Relaxed point defects in BaLiAlAs2 (Fddd)

Each is one defect in a periodic cell, named by the atoms that it adds and removes. Nearby atoms may have rearranged, and its site needn't be the most stable one. Unless it was free, the lattice is the bulk crystal's, which may come from another functional.

Li in place of one As atom (Al16As31Ba16Li17, charge +2), loosely relaxed in r2SCAN:
80
Lattice="-8.3852 8.3896 0 -12.5778 -4.1948 0 4.1926 0 13.414" pbc="T T T"
Li -5.283 -1.071 0.017
Al -15.709 1.041 0.016
Al -7.388 1.035 0.014
Al -13.618 3.132 0.018
Li -9.428 3.151 0.011
Al -11.52 5.221 0.01
Li -7.315 5.292 0.024
Al -9.434 7.402 0.013
As -3.09 -1.131 1.443
As -15.661 3.078 1.435
As -7.24 3.088 1.436
As -7.583 -0.993 1.472
As -11.599 3.161 1.475
As -3.166 3.203 1.456
As -7.421 7.637 1.485
Li -11.479 -1.285 2.148
Ba -9.412 5.239 3.346
Ba -13.56 5.297 3.345
Ba -5.265 1.058 3.351
Ba -5.25 5.191 3.351
Ba -9.216 -3.33 3.454
Ba -1.292 0.843 3.525
Ba -9.291 1.205 3.48
Ba -13.793 1.26 3.499
As -11.607 -1.134 4.887
As -7.223 -0.968 5.242
As -3.123 3.229 5.249
As -11.437 3.26 5.247
As -7.245 7.355 5.238
As -3.215 -1.122 5.294
As -15.795 3.07 5.315
As -7.378 3.11 5.306
Al -11.513 -3.156 6.568
Al -13.626 -1.04 6.576
Li -9.437 -1.039 6.565
Li -11.508 1.047 6.576
Li -7.322 -3.13 6.718
Al -5.239 -1.046 6.729
Al -7.316 1.049 6.711
Li -3.167 1.063 6.73
Li -13.602 3.167 6.724
Al -9.43 3.167 6.722
Al -11.524 5.248 6.733
Al -3.156 5.229 6.742
Li -9.412 7.32 6.723
Al -5.256 7.33 6.741
Li -5.24 3.155 6.755
Li -7.326 5.249 6.757
As -0.918 1.172 8.03
As -9.549 -3.161 8.067
As -13.641 0.936 8.067
As -9.388 1.091 8.083
As -5.314 0.982 8.175
As -9.504 5.175 8.185
As -13.546 5.314 8.158
As -5.151 5.332 8.209
Ba -11.551 -1.043 10.006
Ba -7.363 -1.038 9.99
Ba -7.345 3.147 10.047
Ba -3.165 -1.069 10.058
Ba -11.501 3.117 10.054
Ba -15.686 3.159 10.05
Ba -3.133 3.151 10.056
Ba -7.335 7.344 10.054
As -13.659 5.288 11.843
As -9.346 -3.183 11.927
As -13.541 0.978 11.977
As -5.198 0.953 11.964
As -9.476 1.092 11.987
As -1.159 1.092 11.981
As -9.351 5.151 11.993
As -5.292 5.353 12.014
Al -7.274 -3.081 13.284
Li -9.512 -1.074 13.312
Al -5.309 -1.114 13.321
Li -7.318 1.097 13.347
Li 1.035 1.039 13.402
Al -1.029 3.134 13.396
Li -13.625 3.174 13.412
Li -11.545 5.234 13.404

Ba in place of one As atom (Al16As31Ba17Li16, charge +1), loosely relaxed in r2SCAN:
80
Lattice="-8.3852 8.3896 0 -12.5778 -4.1948 0 4.1926 0 13.414" pbc="T T T"
Al -9.336 -1.378 0.05
Li -5.18 -1.156 0.016
Li -3.131 0.901 0.003
Al -5.148 3.048 0.02
Li -17.78 3.096 0.006
Li -15.637 5.133 0
Al -11.46 5.151 0.038
Al -9.371 7.285 0.017
Al -7.282 0.932 0.1
Al -15.675 1.01 0.07
Al -13.653 3.086 0.146
Li -7.255 5.212 0.058
Li -9.26 3.103 0.182
Ba -11.945 -0.131 1.441
As -7.314 -1.102 1.515
As -15.676 3.025 1.523
As -7.14 3.006 1.515
As -3.045 3.147 1.467
As -11.4 7.189 1.457
As -7.37 7.515 1.456
As -11.551 3.151 1.554
Ba -9.408 -3.204 3.339
Ba -5.258 1.02 3.408
Ba -9.402 5.243 3.412
Ba -5.236 5.224 3.369
Ba -13.588 5.32 3.384
Ba -1.221 0.875 3.501
Ba -9.269 1.164 3.539
Ba -13.882 1.339 3.785
As -11.664 -1.096 4.972
As -7.289 7.386 5.243
As -3.237 -1.1 5.311
As -7.253 -0.96 5.288
As -3.184 3.242 5.292
As -11.481 3.274 5.285
As -15.864 3.14 5.375
As -7.392 3.101 5.368
Al -11.558 -3.121 6.588
Li -9.477 -1.035 6.593
Li -11.553 1.055 6.623
Al -1.101 3.16 6.606
Li -1.06 -1.041 6.722
Al -9.476 3.165 6.724
Al -11.565 5.27 6.749
Li -7.356 5.289 6.726
Li -7.373 -3.089 6.777
Al -5.261 -1.037 6.757
Al -7.339 1.028 6.757
Li -3.201 1.071 6.759
Li -13.649 3.202 6.779
Li -5.25 3.157 6.779
Al -3.215 5.257 6.772
Al -5.313 7.384 6.755
As -9.601 -3.141 8.112
As -13.703 0.948 8.108
As -9.427 1.091 8.106
As -0.976 1.166 8.052
As -5.331 0.977 8.236
As -9.533 5.202 8.179
As -13.573 5.338 8.182
As -5.2 5.367 8.218
Ba -7.361 3.256 9.726
Ba -11.599 -1.066 9.91
Ba -3.175 -1.118 10.116
Ba -15.643 3.104 10.069
Ba -11.45 3.065 10.089
Ba -3.148 3.086 10.146
Ba -7.32 7.339 10.092
Ba -7.32 -1.049 10.172
As -13.511 5.13 11.823
As -9.313 -3.367 11.865
As -13.481 0.89 12.02
As -9.422 1.046 12.033
As -1.11 1.034 11.977
As -9.273 5.013 12.01
As -5.247 5.195 12.032
As -5.187 0.782 12.179
Li -7.194 2.084 12.665
Li -9.866 -1.264 12.915
Al -7.176 -3.122 13.283

Ba in place of one As atom (Al16As31Ba17Li16, charge +3), loosely relaxed in r2SCAN:
80
Lattice="-8.3852 8.3896 0 -12.5778 -4.1948 0 4.1926 0 13.414" pbc="T T T"
Li -5.191 -1.144 0.036
Li -17.702 3.071 0.002
Al -5.144 3.076 0.016
Al -11.436 5.128 0.031
Li -3.109 0.882 0.146
Al -7.272 0.957 0.061
Al -15.696 1.074 0.101
Al -13.623 3.114 0.076
Li -9.26 3.115 0.099
Li -7.225 5.222 0.052
Al -9.325 7.312 0.073
Ba -12.373 -0.447 1.188
As -7.44 -1.071 1.484
As -11.564 3.031 1.504
As -7.15 3.012 1.485
As -15.606 3.053 1.537
As -3.096 3.189 1.51
As -11.379 7.146 1.487
As -7.307 7.497 1.502
Ba -9.365 -3.225 3.372
Ba -5.236 1.053 3.433
Ba -9.392 5.199 3.415
Ba -5.252 5.223 3.392
Ba -13.568 5.318 3.368
Ba -9.25 1.152 3.507
Ba -1.226 0.816 3.594
Ba -13.845 1.374 3.872
As -11.674 -1.098 4.969
As -3.246 -1.109 5.304
As -7.255 -0.959 5.252
As -7.399 3.119 5.336
As -11.467 3.282 5.277
As -3.184 3.25 5.282
As -7.279 7.392 5.257
As -15.889 3.146 5.368
Al -11.559 -3.127 6.597
Li -9.464 -1.032 6.579
Li -11.533 1.071 6.596
Al -1.116 3.156 6.595
Li -1.056 -1.054 6.73
Al -5.269 -1.036 6.741
Al -7.335 1.044 6.72
Li -3.213 1.07 6.743
Al -9.46 3.179 6.723
Li -7.353 5.293 6.74
Li -7.378 -3.083 6.757
Li -13.659 3.234 6.772
Li -5.263 3.168 6.777
Al -11.56 5.275 6.751
Al -3.245 5.262 6.766
Al -5.32 7.382 6.784
As -0.989 1.162 8.041
As -9.596 -3.131 8.131
As -13.713 0.977 8.055
As -9.405 1.099 8.085
As -5.34 0.987 8.199
As -9.525 5.204 8.176
As -13.579 5.347 8.17
As -5.203 5.369 8.238
Ba -11.643 -0.977 9.697
Ba -7.361 3.262 9.779
Ba -11.447 3.084 10.027
Ba -7.319 -1.062 10.051
Ba -3.111 -1.111 10.051
Ba -15.642 3.12 10.073
Ba -3.142 3.095 10.112
Ba -7.268 7.399 10.166
As -13.436 5.096 11.767
As -5.102 0.81 12.033
As -13.442 0.894 11.99
As -9.473 1.071 11.972
As -1.034 1.053 12.009
As -9.248 5.068 12.004
As -5.216 5.272 12.044
As -9.164 -3.193 12.103
Li -10.461 -1.195 12.607
Li -7.177 1.824 12.731
Al -6.971 -3.248 13.293
Al -5.129 -1.343 13.304
Li -11.423 5.156 13.411

Ba in place of one As atom (Al16As31Ba17Li16, charge +5), loosely relaxed in r2SCAN:
80
Lattice="-8.3852 8.3896 0 -12.5778 -4.1948 0 4.1926 0 13.414" pbc="T T T"
Li -5.21 -1.135 0.007
Al -5.118 3.139 0.04
Al -11.488 5.117 0.049
Li -7.23 5.247 0.007
Al -15.669 1.089 0.131
Al -7.233 1.084 0.092
Li -17.672 3.081 0.059
Al -13.631 3.108 0.108
Li -9.262 3.174 0.149
Li -15.625 5.139 0.06
Al -9.442 7.27 0.098
Li -3.16 0.883 0.186
Ba -12.314 -0.564 1.051
As -7.484 -1.016 1.515
As -11.568 3.011 1.519
As -7.125 3.089 1.517
As -3.031 3.195 1.524
As -11.447 7.138 1.522
As -7.349 7.517 1.525
As -15.62 3.073 1.57
Ba -9.414 5.197 3.432
Ba -5.221 5.201 3.416
Ba -13.524 5.286 3.395
Ba -9.304 -3.261 3.519
Ba -5.24 1.071 3.467
Ba -1.253 0.84 3.644
Ba -9.302 1.172 3.553
Ba -13.814 1.31 3.809
As -11.657 -1.113 4.961
As -7.268 7.372 5.231
As -3.24 -1.123 5.339
As -7.24 -0.985 5.277
As -7.394 3.105 5.342
As -3.172 3.234 5.282
As -11.464 3.268 5.297
As -15.851 3.124 5.413
Al -11.55 -3.14 6.58
Li -9.466 -1.035 6.588
Li -11.527 1.055 6.603
Al -1.096 3.147 6.585
Al -7.334 1.042 6.729
Li -3.205 1.077 6.741
Al -9.448 3.167 6.737
Li -7.35 5.269 6.731
Li -9.419 7.319 6.714
Li -7.357 -3.101 6.789
Al -5.255 -1.045 6.766
Li -13.624 3.207 6.787
Li -5.259 3.152 6.773
Al -3.228 5.226 6.769
Al -11.542 5.253 6.769
Al -5.32 7.354 6.78
As -0.97 1.149 8.03
As -9.597 -3.152 8.126
As -13.695 0.956 8.061
As -9.406 1.092 8.099
As -5.333 0.986 8.202
As -9.503 5.196 8.181
As -13.554 5.326 8.229
As -5.213 5.337 8.22
Ba -11.661 -0.989 9.672
Ba -3.067 -1.004 9.848
Ba -7.363 3.251 9.776
Ba -15.696 3.108 9.868
Ba -7.354 -1.035 9.992
Ba -11.415 3.088 10.055
Ba -3.108 3.152 10.098
Ba -7.307 7.358 10.123
As -13.598 5.259 11.857
As -9.281 -3.239 12.037
As -13.413 0.95 12.002
As -5.074 0.935 11.997
As -9.443 1.049 12.019
As -1.037 1.105 12.03
As -9.304 5.064 12.018
As -5.259 5.281 12.05
Li -10.509 -1.189 12.592
Li -7.181 1.858 12.745
Al -7.195 -3.606 13.091
Al -4.796 -1.137 13.104

Ba in place of one As atom (Al16As31Ba17Li16, charge +4, atomic moments summing to 0.4 μB), loosely relaxed in r2SCAN:
80
Lattice="-8.3852 8.3896 0 -12.5778 -4.1948 0 4.1926 0 13.414" pbc="T T T"
Li -5.203 -1.144 0.028
Li -17.692 3.069 0.015
Al -5.142 3.095 0.028
Li -15.621 5.144 0.013
Al -11.458 5.129 0.041
Li -7.229 5.227 0.034
Al -7.278 0.998 0.076
Al -15.69 1.079 0.116
Al -13.633 3.111 0.093
Li -9.27 3.136 0.121
Al -9.364 7.306 0.083
Li -3.134 0.884 0.16
Ba -12.353 -0.463 1.125
As -7.49 -1.062 1.488
As -11.569 3.029 1.51
As -7.149 3.036 1.498
As -3.077 3.189 1.515
As -11.402 7.148 1.5
As -7.314 7.523 1.502
As -15.622 3.066 1.551
Ba -9.345 -3.243 3.448
Ba -5.231 1.065 3.446
Ba -9.405 5.198 3.416
Ba -5.243 5.21 3.393
Ba -13.534 5.314 3.374
Ba -9.281 1.157 3.531
Ba -1.229 0.835 3.62
Ba -13.819 1.329 3.843
As -11.662 -1.104 4.968
As -7.27 7.381 5.249
As -3.236 -1.113 5.318
As -7.244 -0.97 5.267
As -7.392 3.115 5.339
As -3.174 3.246 5.282
As -11.462 3.275 5.288
As -15.873 3.137 5.4
Al -11.554 -3.131 6.589
Li -9.462 -1.031 6.585
Li -11.526 1.063 6.6
Al -1.101 3.154 6.589
Al -7.329 1.046 6.726
Li -3.202 1.075 6.74
Al -9.449 3.175 6.732
Li -7.349 5.282 6.74
Li -9.428 7.331 6.724
Li -7.366 -3.09 6.78
Al -5.254 -1.037 6.75
Li -13.64 3.221 6.783
Li -5.256 3.162 6.775
Al -3.232 5.243 6.773
Al -11.546 5.267 6.755
Al -5.322 7.369 6.791
As -0.978 1.159 8.04
As -9.597 -3.139 8.131
As -13.701 0.967 8.062
As -9.399 1.096 8.091
As -5.328 0.988 8.2
As -9.513 5.204 8.179
As -13.562 5.339 8.194
As -5.204 5.353 8.231
Ba -11.645 -0.979 9.68
Ba -7.367 3.253 9.768
Ba -3.101 -1.058 9.967
Ba -7.339 -1.043 10.031
Ba -15.676 3.113 9.997
Ba -11.419 3.074 10.029
Ba -3.126 3.123 10.11
Ba -7.289 7.38 10.149
As -13.486 5.142 11.766
As -5.114 0.845 12.026
As -13.435 0.911 11.995
As -9.466 1.061 12.001
As -1.055 1.065 12.022
As -9.271 5.066 12.012
As -5.234 5.284 12.049
As -9.202 -3.203 12.078
Li -10.475 -1.191 12.611
Li -7.191 1.849 12.731
Al -7.05 -3.372 13.2
Al -5.014 -1.284 13.201

Ba in place of one Li atom (Al16As32Ba17Li15, charge +1), relaxed in r2SCAN:
80
Lattice="-8.3852 8.3896 0 -12.5778 -4.1948 0 4.1926 0 13.414" pbc="T T T"
Al -11.422 -3.198 0.038
Li -5.354 -1.161 0.004
Li -13.488 -0.915 0.005
Li -11.542 1.03 0.011
Al -7.442 1.095 0.045
Al -13.627 3.147 0.022
Li -9.462 3.115 0.001
Li -17.792 3.174 0.004
Li -15.699 5.267 0.011
As -11.452 -1.173 1.471
As -7.416 -0.928 1.477
As -11.613 3.146 1.455
As -7.348 3.114 1.495
As -15.64 3.153 1.454
As -7.339 7.375 1.497
As -3.406 3.519 1.599
As -11.289 6.992 1.56
Ba -9.376 -3.119 3.37
Ba -9.48 1.033 3.371
Ba -13.664 1.069 3.358
Ba -9.378 5.148 3.442
Ba -13.578 5.228 3.362
Ba -0.945 0.978 3.521
Ba -5.341 1.114 3.509
Ba -5.31 5.353 3.457
As -11.59 -1.115 5.266
As -3.226 -1.114 5.262
As -7.267 -0.981 5.282
As -15.784 3.099 5.264
As -7.424 3.053 5.293
As -11.453 3.217 5.267
As -3.071 3.197 5.253
As -7.266 7.426 5.294
Al -11.52 -3.129 6.721
Li -7.328 -3.134 6.718
Al -5.239 -1.053 6.717
Li -9.428 -1.048 6.709
Li -1.064 -1.046 6.72
Al -15.717 1.047 6.659
Al -7.354 1.034 6.737
Li -3.149 1.04 6.721
Li -11.528 1.055 6.683
Al -9.448 3.135 6.732
Li -5.247 3.135 6.705
Al -1.051 3.132 6.686
Al -17.803 3.174 6.702
Li -13.611 3.158 6.691
Al -11.528 5.249 6.702
Li -7.346 5.231 6.706
As -13.697 0.975 8.098
As -0.975 1.12 8.149
As -9.508 5.174 8.149
As -5.164 5.318 8.096
As -9.503 -3.205 8.158
As -5.324 0.973 8.159
As -9.377 1.115 8.169
As -13.54 5.314 8.154
Ba -11.602 -0.932 9.874
Ba -15.602 3.086 9.925
Ba -3.254 3.184 9.943
Ba -7.277 7.227 9.879
Ba -7.306 -1.092 10.058
Ba -3.177 -1.019 10.06
Ba -7.375 3.073 10.087
Ba -11.5 3.215 10.088
As -9.048 -3.405 11.807
As -1.402 1.283 11.842
As -13.578 1.063 11.906
As -5.284 5.217 11.901
As -5.237 0.962 11.97
As -9.551 1.121 11.966
As -9.315 5.167 11.956
As -13.617 5.328 11.975
Al -5.238 -1.049 13.407
Ba 1.082 1.08 13.406
Al -11.581 1.156 13.392
Al -1.234 3.333 13.405
Al -7.287 5.134 13.38
Li -3.144 5.242 13.397
Al -5.054 7.151 13.386

Al in place of one As atom (Al17As31Ba16Li16, charge -2), relaxed in r2SCAN:
80
Lattice="-8.3852 8.3896 0 -12.5778 -4.1948 0 4.1926 0 13.414" pbc="T T T"
Al -11.526 -3.042 0.099
Al -9.533 -1.055 0.086
As -3.047 -1.105 1.435
As -7.333 -0.986 1.432
As -15.641 3.073 1.429
As -7.269 3.054 1.435
As -3.257 3.223 1.429
As -11.603 3.252 1.434
As -7.406 7.333 1.442
Al -11.548 -1.016 1.604
Ba -9.436 -3.144 3.292
Ba -9.398 1.049 3.297
Ba -5.242 1.045 3.33
Ba -1.018 1.063 3.293
Ba -13.62 5.268 3.322
Ba -9.438 5.255 3.334
Ba -5.238 5.258 3.336
Ba -13.646 1.088 3.39
As -11.598 -1.13 5.286
As -3.226 -1.124 5.26
As -7.255 -0.972 5.251
As -15.813 3.076 5.261
As -7.4 3.081 5.269
As -11.448 3.223 5.259
As -3.072 3.211 5.275
As -7.265 7.413 5.273
Li -7.345 -3.139 6.709
Li -9.424 -1.052 6.711
Al -5.25 -1.054 6.714
Li -1.056 -1.048 6.706
Li -11.522 1.044 6.702
Al -7.332 1.043 6.705
Li -3.148 1.038 6.717
Al 1.046 1.054 6.715
Al -9.429 3.144 6.705
Li -5.24 3.142 6.721
Al -1.036 3.135 6.715
Li -13.632 3.153 6.7
Al -11.538 5.246 6.704
Li -7.336 5.245 6.715
Al -3.147 5.247 6.704
Al -5.245 7.345 6.711
As -13.7 0.985 8.139
As -13.562 5.315 8.148
As -9.505 -3.22 8.158
As -5.325 0.963 8.166
As -9.348 1.121 8.151
As -0.984 1.108 8.165
As -9.517 5.167 8.151
As -5.162 5.318 8.161
Ba -11.513 -1.06 10.044
Ba -3.113 3.136 10.048
Ba -7.328 7.334 10.05
Ba -3.205 -1.068 10.136
Ba -7.339 3.121 10.075
Ba -15.737 3.172 10.116
Ba -11.547 3.159 10.052
Ba -7.311 -1.056 10.251
As -9.382 -3.259 11.928
As -13.547 0.962 11.943
As -5.121 1.002 11.926
As -9.533 1.146 11.935
As -1.116 1.114 11.948
As -5.308 5.308 11.949
As -9.337 5.172 11.951
As -13.672 5.275 11.957
Li -9.467 -1.066 13.384
Li -1.015 -1.042 13.404
Al -11.534 1.044 13.408
Al -3.139 1.016 13.406
Li 1.056 1.047 13.383
Li -7.315 1.087 13.372
Li -13.642 3.145 13.403
Li -5.235 3.142 13.395
Al -1.063 3.136 13.395
Al -9.424 3.152 13.4
Li -3.146 5.214 13.402
Li -11.526 5.254 13.394
Al -7.322 5.261 13.41
Al -5.207 7.34 13.399

Al in place of one As atom (Al17As31Ba16Li16, charge -1, atomic moments summing to 0.3 μB), loosely relaxed in r2SCAN:
80
Lattice="-8.3852 8.3896 0 -12.5778 -4.1948 0 4.1926 0 13.414" pbc="T T T"
Li -13.707 -1.097 0.01
Al -15.728 1.04 0.004
Li -11.479 1.131 0.004
Al -13.614 3.153 0.003
Al -11.52 -3.097 0.094
Al -9.485 -1.063 0.084
As -3.055 -1.104 1.429
As -7.349 -0.986 1.449
As -15.65 3.075 1.431
As -7.271 3.059 1.43
As -3.274 3.215 1.436
As -11.596 3.269 1.446
As -7.405 7.344 1.455
Al -11.565 -1.012 1.607
Ba -9.433 -3.168 3.306
Ba -1.059 1.046 3.316
Ba -9.411 1.06 3.314
Ba -5.256 1.055 3.336
Ba -5.249 5.238 3.338
Ba -13.613 5.263 3.326
Ba -9.434 5.254 3.335
Ba -13.643 1.097 3.383
As -11.593 -1.136 5.213
As -3.225 -1.12 5.264
As -7.252 -0.971 5.256
As -15.813 3.081 5.264
As -7.4 3.084 5.276
As -11.447 3.231 5.256
As -3.08 3.215 5.261
As -7.259 7.405 5.264
Al -11.524 -3.141 6.687
Li -7.343 -3.138 6.714
Al -13.615 -1.059 6.676
Li -9.428 -1.05 6.689
Al -5.247 -1.052 6.717
Li -1.05 -1.048 6.705
Li -11.517 1.043 6.674
Al -7.333 1.046 6.709
Li -3.15 1.044 6.715
Li -5.238 3.146 6.723
Li -13.627 3.155 6.703
Al -9.433 3.151 6.709
Al -11.533 5.248 6.709
Li -7.332 5.247 6.718
Al -3.148 5.245 6.704
Al -5.247 7.345 6.718
As -13.689 0.969 8.123
As -9.359 1.12 8.147
As -0.969 1.124 8.14
As -9.515 -3.209 8.152
As -5.323 0.97 8.166
As -9.512 5.173 8.157
As -13.555 5.314 8.152
As -5.156 5.321 8.167
Ba -11.52 -1.053 10.042
Ba -3.127 3.129 10.046
Ba -3.189 -1.072 10.124
Ba -11.53 3.14 10.072
Ba -7.332 3.14 10.064
Ba -15.723 3.173 10.104
Ba -7.333 7.344 10.054
Ba -7.328 -1.052 10.166
As -9.354 -3.237 11.948
As -13.542 0.966 11.939
As -5.144 0.978 11.948
As -1.123 1.11 11.944
As -9.344 5.164 11.95
As -5.307 5.317 11.949
As -9.489 1.108 11.997
As -13.679 5.286 11.958
Li -1.027 -1.048 13.402
Al -3.141 1.021 13.41
Li 1.045 1.044 13.384
Li -13.637 3.141 13.4
Al -1.066 3.137 13.387
Li -5.232 3.152 13.397
Li -11.525 5.249 13.397
Li -3.14 5.223 13.397
Al -7.325 5.262 13.403
Al -5.212 7.34 13.4

Al in place of one Ba atom (Al17As32Ba15Li16, charge +1), loosely relaxed in r2SCAN:
80
Lattice="-8.3852 8.3896 0 -12.5778 -4.1948 0 4.1926 0 13.414" pbc="T T T"
Al -9.324 -1.11 0.031
Li -9.412 3.144 0.021
Li -15.662 5.223 0.012
Al -9.459 7.409 0.024
Li -13.615 -1.106 0.069
Li -11.465 1.044 0.085
Li -17.751 3.217 0.079
Li -7.304 5.284 0.072
As -3.112 -1.124 1.394
As -7.32 -0.947 1.412
As -15.572 3.05 1.421
As -7.25 3.106 1.437
As -3.233 3.229 1.429
As -11.587 3.225 1.47
As -11.339 -1.311 1.605
As -7.41 7.565 1.594
Ba -1.668 1.04 3.339
Ba -9.509 5.154 3.322
Ba -5.15 5.427 3.304
Al -10.995 -3.156 3.354
Ba -9.378 0.852 3.408
Ba -13.594 1.103 3.384
Ba -5.381 1.117 3.36
Ba -13.885 5.264 3.36
As -11.591 -1.284 5.121
As -7.137 7.588 5.107
As -3.242 -1.136 5.238
As -7.388 3.074 5.235
As -11.439 3.191 5.247
As -7.218 -0.949 5.316
As -15.703 3.056 5.294
As -3.08 3.22 5.271
Li -1.047 -1.008 6.606
Li -11.495 1.021 6.644
Li -7.279 5.248 6.605
Li -9.382 -1.099 6.665
Al -5.213 -1.032 6.74
Al -15.674 1.05 6.712
Li -3.155 1.035 6.723
Al -7.296 1.071 6.727
Li -13.569 3.122 6.736
Al -9.41 3.141 6.672
Al -1.063 3.057 6.676
Al -17.707 3.219 6.672
Li -5.23 3.169 6.71
Al -11.509 5.23 6.673
Li -15.672 5.254 6.702
Al -11.475 -3.143 6.772
As -13.626 0.88 8.125
As -9.364 1.108 8.12
As -0.938 1.073 8.141
As -9.431 5.217 8.056
As -5.163 5.374 8.11
As -9.466 -3.203 8.185
As -5.277 1.007 8.194
As -13.495 5.31 8.169
Ba -7.304 -1.028 10.038
Ba -11.454 3.14 10.04
Ba -7.325 3.124 10.025
Ba -15.671 3.158 10.042
Ba -11.526 -1.033 10.085
Ba -3.113 -1.038 10.056
Ba -3.136 3.148 10.079
Ba -7.309 7.318 10.059
As -1.11 1.176 11.91
As -9.313 5.129 11.918
As -9.311 -3.198 11.966
As -5.174 0.93 12.024
As -9.409 1.038 12.008
As -13.542 1.051 11.998
As -13.649 5.304 11.955
As -5.242 5.367 12.03
Li -1.036 -1.036 13.323
Al -7.279 -3.164 13.354
Al -11.477 1.054 13.404
Al -3.106 1.071 13.406
Li 1.021 1.07 13.365
Al -9.376 3.111 13.401
Al -1.054 3.182 13.392
Al -7.324 5.221 13.406

Al in place of one Li atom (Al37As72Ba36Li35, charge +2), relaxed in r2SCAN:
180
Lattice="12.5778 12.5844 0 12.5778 -12.5844 0 12.5778 0 -13.414" pbc="T T T"
Li 24.105 -9.433 -13.409
Al 22.007 -7.335 -13.411
Li 26.209 -7.312 -13.404
Li 19.915 -5.242 -13.411
Li 28.305 -5.226 -13.409
Li 22.002 -3.154 -13.412
Al 17.822 -3.149 -13.41
Li 15.725 -1.052 -13.41
Al 19.939 -1.056 -13.412
Li 24.057 -1.096 -13.406
Li 32.476 -1.054 -13.406
Al 13.626 1.05 -13.408
Li 19.932 3.154 -13.406
Li 28.35 3.196 -13.405
Al 32.471 3.157 -13.411
Al 17.822 5.248 -13.408
Li 30.407 5.254 -13.411
Li 24.102 7.326 -13.41
Al 22.008 9.436 -13.408
Li 26.2 9.411 -13.405
Al 22.026 1.036 -13.326
Al 30.382 1.064 -13.326
As 26.28 -9.501 -11.966
As 21.92 -9.367 -11.977
As 22.087 -5.311 -11.962
As 30.472 -5.309 -11.965
As 17.743 -5.173 -11.96
As 26.127 -5.074 -11.97
As 17.911 -1.116 -11.98
As 34.655 -1.119 -11.969
As 13.551 -0.983 -11.964
As 26.269 -1.016 -12.009
As 26.138 3.115 -12.01
As 17.753 3.219 -11.969
As 26.281 7.174 -11.972
As 21.937 7.409 -11.964
As 21.952 -0.988 -11.931
As 30.3 -0.982 -11.936
As 22.107 3.083 -11.938
As 30.457 3.088 -11.932
Ba 19.944 -7.333 -10.054
Ba 24.101 -7.349 -10.064
Ba 19.886 -3.15 -10.053
Ba 15.73 -3.134 -10.065
Ba 11.547 1.046 -10.072
Ba 15.709 1.055 -10.071
Ba 15.745 5.233 -10.063
Ba 19.892 5.252 -10.055
Ba 19.942 9.433 -10.056
Ba 24.088 9.451 -10.062
Ba 24.062 -3.171 -10.003
Ba 28.309 -3.162 -10.011
Ba 19.893 1.037 -10.031
Ba 32.517 1.064 -10.03
Ba 24.103 5.26 -10.013
Ba 28.347 5.271 -10.002
Ba 28.35 1.047 -9.929
Ba 24.058 1.054 -9.929
As 22.089 -9.364 -8.152
As 13.552 -5.315 -8.162
As 26.278 -5.171 -8.161
As 9.359 -1.118 -8.151
As 17.741 -1.122 -8.154
As 26.124 -1.127 -8.17
As 17.894 3.217 -8.15
As 26.284 3.225 -8.168
As 17.74 7.275 -8.162
As 22.091 7.408 -8.16
As 17.758 -9.505 -8.129
As 21.934 -5.308 -8.148
As 17.896 -5.176 -8.147
As 13.702 -0.971 -8.145
As 22.072 -0.982 -8.127
As 30.48 -0.972 -8.148
As 13.55 3.068 -8.147
As 21.929 3.07 -8.149
Al 17.825 -11.534 -6.69
Al 15.725 -9.435 -6.695
Li 19.922 -9.437 -6.694
Al 13.626 -7.339 -6.711
Li 17.825 -7.339 -6.686
Al 22.013 -7.335 -6.712
Li 15.722 -5.246 -6.708
Al 19.915 -5.242 -6.696
Li 24.108 -5.238 -6.708
Li 13.626 -3.153 -6.718
Al 17.816 -3.149 -6.711
Li 22.006 -3.146 -6.685
Al 26.204 -3.146 -6.711
Al 24.105 -1.05 -6.694
Al 7.341 -1.048 -6.698
Li 11.523 -1.047 -6.714
Al 15.726 -1.048 -6.707
Li 19.907 -1.047 -6.693
Li 28.299 -1.049 -6.704
Li 9.433 1.048 -6.698
Al 13.626 1.049 -6.703
Al 22.004 1.049 -6.689
Li 26.204 1.049 -6.704
Li 17.82 1.051 -6.699
Al 11.527 3.147 -6.707
Li 15.728 3.147 -6.714
Al 19.912 3.148 -6.698
Li 24.108 3.148 -6.704
Al 17.817 5.249 -6.719
Li 22.009 5.242 -6.704
Li 13.627 5.252 -6.719
Al 15.722 7.346 -6.709
Li 19.915 7.342 -6.719
Al 24.109 7.337 -6.709
Li 17.822 9.441 -6.704
Al 22.012 9.435 -6.719
As 15.641 -7.413 -5.257
As 11.454 -3.225 -5.268
As 19.83 -3.216 -5.251
As 15.796 -3.08 -5.264
As 24.19 -3.071 -5.255
As 24.037 0.978 -5.26
As 28.37 1.122 -5.259
As 11.457 5.18 -5.266
As 19.837 5.179 -5.267
As 15.798 5.325 -5.267
As 24.184 5.312 -5.263
As 15.647 9.372 -5.265
As 19.994 9.505 -5.265
As 20 -7.267 -5.25
As 7.262 0.973 -5.24
As 15.654 0.976 -5.248
As 11.599 1.124 -5.245
As 19.989 1.128 -5.237
Ba 13.623 -1.099 -3.489
Ba 13.629 3.197 -3.489
Ba 9.438 -5.261 -3.366
Ba 13.605 -5.278 -3.366
Ba 17.835 -5.261 -3.353
Ba 21.993 -5.223 -3.353
Ba 9.401 -1.088 -3.391
Ba 17.817 -1.066 -3.399
Ba 9.432 3.165 -3.4
Ba 17.852 3.188 -3.391
Ba 13.644 7.377 -3.368
Ba 17.812 7.36 -3.366
Ba 13.641 -9.446 -3.336
Ba 17.795 -9.433 -3.344
Ba 22.032 -1.054 -3.343
Ba 5.24 -1.05 -3.344
Ba 26.187 -1.041 -3.335
Ba 22.013 3.148 -3.344
As 11.592 -3.199 -1.473
As 15.649 -3.055 -1.471
As 11.603 5.154 -1.474
As 15.661 5.298 -1.471
As 15.797 -7.403 -1.439
As 11.458 -7.248 -1.432
As 19.986 -3.216 -1.446
As 7.266 -3.072 -1.447
As 7.509 0.98 -1.434
As 15.698 0.989 -1.401
As 24.176 0.977 -1.441
As 3.077 1.122 -1.44
As 11.554 1.11 -1.401
As 19.745 1.12 -1.432
As 19.986 5.171 -1.448
As 7.266 5.314 -1.446
As 15.794 9.347 -1.433
As 11.455 9.502 -1.437
Al 13.61 -3.128 -0.072
Al 13.642 5.227 -0.072
Al 11.519 -5.218 -0.001
Li 17.832 -3.158 -0.002
Al 15.776 -1.1 -0.002
Al 13.626 1.049 -0.004
Li 21.984 1.045 -0.007
Li 5.269 1.056 -0.008
Al 3.15 3.152 0.001
Al 11.476 3.2 -0.003
Li 9.421 5.259 -0.002
Al 7.338 7.342 -0.001
Al 15.734 7.318 -0.001
Al 11.526 11.533 0.001
